Relaxed surfaces of YFeSi2 (Cmcm)

Miller indices refer to the conventional cell with roughly a = 3.9 Å, b = 17.3 Å, c = 4.0 Å. A slab's termination, or an adsorbate's site, needn't be the most stable one. Unless it was free, the lattice is the bulk crystal's, which may come from another functional.

A (010) slab (8 Fe, 16 Si and 8 Y atoms, net moment 0.9 μB), relaxed in r2SCAN with the first 14 atoms held:
32
Lattice="3.9421 0 0 0 7.8658 0 0 0 31.4861" pbc="T T F"
Fe 2.957 0 12.598
Fe 0.986 1.966 12.598
Fe 2.957 3.933 12.598
Fe 0.986 5.899 12.598
Si 2.957 1.966 13.94
Si 2.957 5.899 13.94
Y 0.986 0 15.186
Y 0.986 3.933 15.186
Si 2.957 1.966 16.3
Si 2.957 5.899 16.3
Si 0.986 1.966 17.546
Si 0.986 5.899 17.546
Y 2.957 0 18.659
Y 2.957 3.933 18.659
Si 2.957 4.668 7.579
Si 2.957 7.131 7.579
Si 0.986 3.991 8.77
Si 0.986 7.807 8.77
Y 2.957 1.966 9.863
Y 2.957 5.899 10.258
Si 0.986 0.022 11.199
Si 0.986 3.911 11.199
Si 0.986 1.966 19.909
Si 0.986 5.899 19.909
Fe 0.986 0 21.262
Fe 2.957 1.966 21.26
Fe 0.986 3.933 21.262
Fe 2.957 5.899 21.259
Si 2.957 0 22.768
Si 2.957 3.933 22.768
Y 0.986 1.966 23.57
Y 0.986 5.899 23.57

A (150) slab (20 Fe, 40 Si and 20 Y atoms), relaxed in r2SCAN:
80
Lattice="3.9421 0 0 0 26.1908 0 0 0 26.9895" pbc="T T F"
Si 0.986 1.049 7.654
Si 0.986 14.144 7.654
Si 2.957 6.201 7.971
Si 2.957 19.296 7.971
Fe 2.957 8.503 8.086
Fe 2.957 21.599 8.086
Y 0.986 4.131 8.325
Y 0.986 17.226 8.325
Y 2.957 11.976 8.38
Y 2.957 25.071 8.38
Si 0.986 9.66 8.506
Si 0.986 22.756 8.506
Si 2.957 1.937 8.606
Si 2.957 15.032 8.606
Fe 0.986 7.217 8.971
Fe 0.986 20.313 8.971
Fe 2.957 5.812 10.315
Fe 2.957 18.907 10.315
Si 0.986 11.18 10.408
Si 0.986 24.275 10.408
Si 2.957 3.417 10.499
Si 2.957 16.512 10.499
Y 0.986 1.152 10.878
Y 2.957 8.977 10.896
Y 0.986 14.248 10.878
Y 2.957 22.073 10.896
Si 0.986 6.658 11.263
Si 2.957 12.047 11.341
Si 0.986 19.753 11.263
Si 2.957 25.142 11.341
Fe 0.986 4.291 11.546
Fe 0.986 17.386 11.546
Fe 2.957 2.881 12.831
Fe 2.957 15.976 12.831
Si 0.986 8.25 13.032
Si 0.986 21.345 13.032
Si 2.957 0.521 13.129
Si 2.957 13.616 13.129
Y 2.957 6.032 13.503
Y 0.986 11.3 13.487
Y 2.957 19.127 13.503
Y 0.986 24.395 13.487
Si 0.986 3.716 13.861
Si 0.986 16.812 13.861
Si 2.957 9.082 13.958
Si 2.957 22.178 13.958
Fe 0.986 1.356 14.158
Fe 0.986 14.451 14.158
Fe 2.957 13.041 15.443
Fe 2.957 26.137 15.443
Si 0.986 5.286 15.648
Si 0.986 18.381 15.648
Si 2.957 10.674 15.726
Si 2.957 23.77 15.726
Y 2.957 3.084 16.112
Y 0.986 8.355 16.093
Y 2.957 16.18 16.112
Y 0.986 21.45 16.093
Si 0.986 0.82 16.49
Si 0.986 13.915 16.49
Si 2.957 6.152 16.582
Si 2.957 19.248 16.582
Fe 0.986 11.52 16.675
Fe 0.986 24.616 16.675
Fe 2.957 10.115 18.019
Fe 2.957 23.21 18.019
Si 0.986 2.3 18.383
Si 0.986 15.395 18.383
Si 2.957 7.672 18.484
Si 2.957 20.767 18.484
Y 0.986 5.356 18.609
Y 0.986 18.452 18.609
Y 2.957 0.106 18.664
Y 2.957 13.201 18.664
Fe 0.986 8.829 18.904
Fe 0.986 21.924 18.904
Si 0.986 11.132 19.019
Si 0.986 24.227 19.019
Si 2.957 3.188 19.336
Si 2.957 16.283 19.336

A (061) slab (20 Fe, 40 Si and 20 Y atoms), relaxed in r2SCAN:
80
Lattice="3.9329 0 0 0 29.3035 0 0 0 25.7726" pbc="T T F"
Si 0 12.325 7.794
Si 1.966 26.977 7.794
Si 1.966 2.019 8.022
Fe 0 10.018 8.021
Y 1.966 14.484 7.978
Si 0 16.671 8.022
Fe 1.966 24.67 8.021
Y 0 29.136 7.978
Si 1.966 4.379 8.183
Si 0 19.031 8.183
Y 0 6.577 8.634
Si 1.966 8.888 8.572
Y 1.966 21.229 8.634
Si 0 23.539 8.572
Fe 1.966 11.368 8.832
Fe 0 26.02 8.832
Si 1.966 0.732 10.031
Si 0 15.383 10.031
Fe 0 12.991 10.07
Fe 1.966 27.643 10.07
Y 0 2.975 10.155
Y 1.966 17.627 10.155
Si 1.966 5.184 10.409
Si 0 19.836 10.409
Si 1.966 7.54 10.583
Si 0 22.192 10.583
Y 0 9.804 10.889
Y 1.966 24.456 10.889
Si 1.966 12.137 11.067
Si 0 26.788 11.067
Fe 1.966 14.524 11.182
Fe 0 29.176 11.182
Fe 1.966 1.417 12.299
Si 1.966 3.799 12.342
Fe 0 16.068 12.299
Si 0 18.45 12.342
Y 0 6.136 12.515
Y 1.966 20.788 12.515
Si 1.966 8.372 12.785
Si 0 23.024 12.785
Si 1.966 10.719 12.988
Si 0 25.37 12.988
Y 0 12.955 13.257
Y 1.966 27.607 13.257
Si 0 0.641 13.431
Si 1.966 15.292 13.431
Fe 0 3.023 13.474
Fe 1.966 17.674 13.474
Fe 1.966 4.567 14.59
Fe 0 19.219 14.59
Si 1.966 6.954 14.705
Si 0 21.606 14.705
Y 0 9.287 14.883
Y 1.966 23.938 14.883
Si 1.966 11.551 15.19
Si 0 26.202 15.19
Si 1.966 13.907 15.363
Si 0 28.559 15.363
Y 1.966 1.464 15.618
Y 0 16.116 15.618
Si 0 3.708 15.741
Fe 0 6.1 15.703
Si 1.966 18.359 15.741
Fe 1.966 20.751 15.703
Fe 1.966 7.722 16.94
Fe 0 22.374 16.94
Y 0 12.514 17.139
Y 1.966 27.166 17.139
Si 1.966 10.203 17.2
Si 0 24.855 17.2
Si 0 0.06 17.589
Si 1.966 14.712 17.589
Si 0 2.42 17.75
Y 1.966 4.607 17.795
Fe 0 9.073 17.752
Si 1.966 17.072 17.75
Y 0 19.259 17.795
Fe 1.966 23.724 17.752
Si 0 6.766 17.979
Si 1.966 21.417 17.979

A (170) slab (24 Fe, 48 Si and 24 Y atoms, net moment 0.7 μB), relaxed in r2SCAN with the first 40 atoms held:
96
Lattice="3.9421 0 0 0 32.5143 0 0 0 30.0512" pbc="T T F"
Fe 0.986 7.296 12.98
Si 0.986 14.261 12.976
Fe 0.986 23.553 12.98
Si 0.986 30.518 12.976
Si 0.986 9.675 13.071
Y 2.957 12.003 13.079
Si 0.986 25.932 13.071
Y 2.957 28.26 13.079
Y 0.986 0.924 13.928
Si 2.957 3.252 13.936
Y 0.986 17.181 13.928
Si 2.957 19.509 13.936
Fe 2.957 5.631 14.027
Si 2.957 14.924 14.031
Fe 2.957 21.888 14.027
Si 2.957 31.181 14.031
Fe 0.986 3.966 15.073
Si 0.986 10.931 15.068
Fe 0.986 20.223 15.073
Si 0.986 27.188 15.068
Si 0.986 6.345 15.163
Y 2.957 8.673 15.172
Si 0.986 22.602 15.163
Y 2.957 24.93 15.172
Y 0.986 13.851 16.02
Si 2.957 16.179 16.029
Y 0.986 30.108 16.02
Si 2.957 32.436 16.029
Fe 2.957 2.301 16.119
Si 2.957 11.594 16.124
Fe 2.957 18.558 16.119
Si 2.957 27.851 16.124
Fe 0.986 0.636 17.165
Si 0.986 7.6 17.161
Fe 0.986 16.893 17.165
Si 0.986 23.858 17.161
Si 0.986 3.015 17.256
Y 2.957 5.343 17.264
Si 0.986 19.272 17.256
Y 2.957 21.6 17.264
Si 2.957 29.266 7.604
Y 0.986 27.263 7.836
Fe 2.957 31.502 8.169
Si 0.986 4.678 8.624
Si 0.986 0.095 8.737
Fe 0.986 30.12 8.814
Y 2.957 2.413 8.987
Si 2.957 5.404 9.704
Si 2.957 26.119 9.654
Y 0.986 7.614 9.787
Si 2.957 9.723 9.783
Fe 2.957 28.578 9.901
Y 0.986 24.001 9.993
Fe 2.957 11.992 10.237
Si 0.986 17.633 10.733
Si 0.986 13.064 10.843
Si 0.986 1.309 10.861
Fe 0.986 10.577 10.895
Fe 0.986 26.877 10.893
Si 0.986 29.238 10.993
Y 2.957 31.589 11.007
Y 2.957 15.365 11.092
Si 2.957 22.747 11.718
Y 0.986 4.257 11.816
Si 2.957 6.553 11.82
Si 2.957 18.331 11.838
Si 2.957 2.011 11.918
Y 0.986 20.558 11.926
Fe 2.957 8.942 12.026
Fe 2.957 25.208 11.954
Y 0.986 10.498 18.012
Y 0.986 26.792 18.107
Si 2.957 29.131 18.13
Si 2.957 12.805 18.244
Fe 2.957 15.297 18.22
Si 2.957 24.544 18.239
Fe 2.957 31.49 18.211
Si 2.957 8.236 18.325
Fe 0.986 13.869 18.882
Y 2.957 1.876 19.147
Fe 0.986 29.818 19.199
Si 0.986 4.278 19.345
Y 2.957 18.245 19.33
Si 0.986 16.124 19.402
Si 0.986 20.46 19.368
Si 0.986 32.21 19.383
Y 0.986 23.438 20.105
Fe 2.957 28.246 20.309
Si 2.957 25.753 20.365
Si 2.957 21.178 20.46
Si 2.957 4.366 20.727
Fe 0.986 26.848 20.952
Y 2.957 31.246 21.428
Si 0.986 0.991 21.495
Si 0.986 29.109 21.456
Si 2.957 2.267 22.049
